Relaxed structures: Pm-3m LaAlO3(110) on F-43m InP(110)

4 cells of LaAlO3(110) on 3 of InP(110), with [001] along [1-1-2]; the film is strained by −4.5% and −4.5% in the plane and +2.5% along its normal. The learned potential PET-MAD placed the film on the substrate, for up to three pairs of terminations. DFT then relaxed up to 6 Å on each side of the interface, with the rest of the substrate held and the rest of the film rigid, and the same atoms of each slab alone.

The strained slab of Pm-3m LaAlO3(110) alone (28 Al, 28 La and 84 O atoms), relaxed in r2SCAN+rVV10:
140
Lattice="4.162 5.886 0 -8.3241 5.886 0 0 0 32" pbc="T T F"
O 1.229 2.967 6.686
O -2.933 5.91 6.686
O 3.31 5.911 6.686
O -0.852 8.854 6.686
O -1.259 2.52 7.539
O -5.421 5.463 7.539
O 0.822 5.463 7.537
O -3.34 8.406 7.537
La -3.216 3.903 7.693
La -7.378 6.846 7.693
La -1.134 6.846 7.691
La -5.296 9.789 7.691
Al 0.047 3.804 7.801
Al -4.115 6.747 7.801
Al 2.128 6.746 7.801
Al -2.034 9.689 7.801
O -1.106 4.62 9.061
O -5.268 7.563 9.061
O 0.974 7.561 9.061
O -3.188 10.504 9.061
O 0.924 3.184 9.247
O -3.238 6.127 9.247
O 3.004 6.126 9.247
O -1.158 9.069 9.247
La -1.111 2.415 10.545
O -3.176 3.874 10.514
Al -2.137 5.348 10.501
La -5.273 5.358 10.545
La 0.97 5.358 10.545
O -7.338 6.818 10.514
O -1.095 6.817 10.516
Al -6.299 8.291 10.501
La -3.192 8.301 10.545
Al -0.056 8.29 10.501
O -5.257 9.761 10.516
Al -4.218 11.233 10.501
O 0.998 3.131 11.92
O -1.087 4.605 11.868
O -3.164 6.074 11.92
O 3.079 6.074 11.92
O -5.25 7.548 11.868
O 0.994 7.549 11.868
O -1.083 9.017 11.92
O -3.168 10.492 11.868
O -1.103 2.409 13.264
La -3.184 3.882 13.264
Al -0.064 3.882 13.264
O -5.265 5.353 13.264
O 0.978 5.353 13.264
La -7.346 6.825 13.264
Al -4.226 6.825 13.264
La -1.103 6.825 13.264
Al 2.017 6.825 13.264
O -3.184 8.296 13.264
La -5.265 9.768 13.264
Al -2.145 9.768 13.264
O 0.976 3.146 14.632
O -1.103 4.617 14.634
O -3.186 6.089 14.632
O 3.057 6.089 14.632
O -5.265 7.561 14.634
O 0.977 7.561 14.634
O -1.105 9.032 14.632
O -3.184 10.504 14.634
La -1.103 2.41 16.001
O -3.184 3.881 16.001
La -5.265 5.353 16.001
Al -2.145 5.353 16
La 0.978 5.353 16.001
O -7.346 6.824 16.001
O -1.103 6.824 16.001
Al -6.307 8.296 16
La -3.184 8.296 16.001
Al -0.064 8.296 16
O -5.265 9.767 16.001
Al -4.226 11.239 16
O 0.978 3.146 17.37
O -1.105 4.618 17.368
O -3.184 6.089 17.37
O 3.059 6.089 17.37
O -5.267 7.561 17.368
O 0.976 7.561 17.368
O -1.103 9.032 17.37
O -3.186 10.504 17.368
O -1.103 2.409 18.737
La -3.184 3.882 18.738
Al -0.064 3.882 18.737
O -5.265 5.353 18.737
O 0.978 5.353 18.737
La -7.346 6.825 18.738
Al -4.226 6.825 18.737
La -1.103 6.825 18.738
Al 2.017 6.825 18.737
O -3.184 8.296 18.737
La -5.265 9.768 18.738
Al -2.145 9.768 18.737
O 0.997 3.132 20.074
O -1.089 4.608 20.119
O -3.165 6.075 20.074
O 3.078 6.075 20.074
O -5.251 7.551 20.119
O 0.992 7.551 20.119
O -1.084 9.018 20.074
O -3.17 10.494 20.119
La -1.111 2.418 21.429
La -5.273 5.361 21.429
La 0.97 5.361 21.429
La -3.192 8.304 21.429
O -3.175 3.874 21.468
Al -2.135 5.346 21.486
O -7.337 6.817 21.468
O -1.094 6.818 21.468
Al -6.297 8.289 21.486
Al -0.054 8.289 21.486
O -5.256 9.761 21.468
Al -4.216 11.232 21.486
O 0.924 3.184 22.739
O -3.237 6.127 22.739
O 3.006 6.127 22.739
O -1.157 9.07 22.739
O -1.104 4.617 22.913
O -5.266 7.56 22.913
O 0.977 7.56 22.913
O -3.185 10.503 22.913
Al 0.045 3.805 24.185
Al -4.118 6.748 24.185
Al 2.126 6.748 24.185
Al -2.036 9.691 24.185
La -3.219 3.908 24.267
La -7.381 6.851 24.267
La -1.138 6.851 24.267
La -5.3 9.794 24.267
O -1.261 2.522 24.462
O -5.423 5.465 24.462
O 0.82 5.465 24.462
O -3.342 8.408 24.462
O 1.234 2.963 25.3
O -2.928 5.906 25.3
O 3.315 5.906 25.3
O -0.847 8.849 25.3
